Relaxed crystal structures

Bi4As2S3 (C2/m), relaxed in r2SCAN+rVV10:
{"group": "C2/m", "cell": {"a": 11.538, "b": 4.028, "c": 21.416, "beta": 99.36}, "sites": [["Bi", "4i", 0.8778, 0, 0.5555], ["Bi", "4i", 0.1773, 0, 0.6783], ["Bi", "4i", 0.9675, 0, 0.785], ["Bi", "4i", 0.2583, 0, 0.9132], ["As", "4i", 0.7268, 0, 0.7668], ["As", "4i", 0.4879, 0, 0.8731], ["S", "4i", 0.6519, 0, 0.5434], ["S", "4i", 0.3896, 0, 0.6456], ["S", "4i", 0.8616, 0, 0.9769]]}

BiPtS (P213), relaxed in r2SCAN+rVV10:
{"group": "P2_13", "cell": {"a": 6.328}, "sites": [["Bi", "4a", 0.3718, 0.3718, 0.3718], ["Pt", "4a", 0.0193, 0.0193, 0.0193], ["S", "4a", 0.6153, 0.6153, 0.6153]]}

BiInS3 (Pnma), relaxed in r2SCAN+rVV10:
{"group": "Pnma", "cell": {"a": 12.436, "b": 3.867, "c": 9.875}, "sites": [["In", "4c", 0.527, 0.25, 0.1562], ["Bi", "4c", 0.6562, 0.75, 0.4629], ["S", "4c", 0.6202, 0.75, 0.016], ["S", "4c", 0.7025, 0.25, 0.2868], ["S", "4c", 0.4637, 0.75, 0.3428]]}
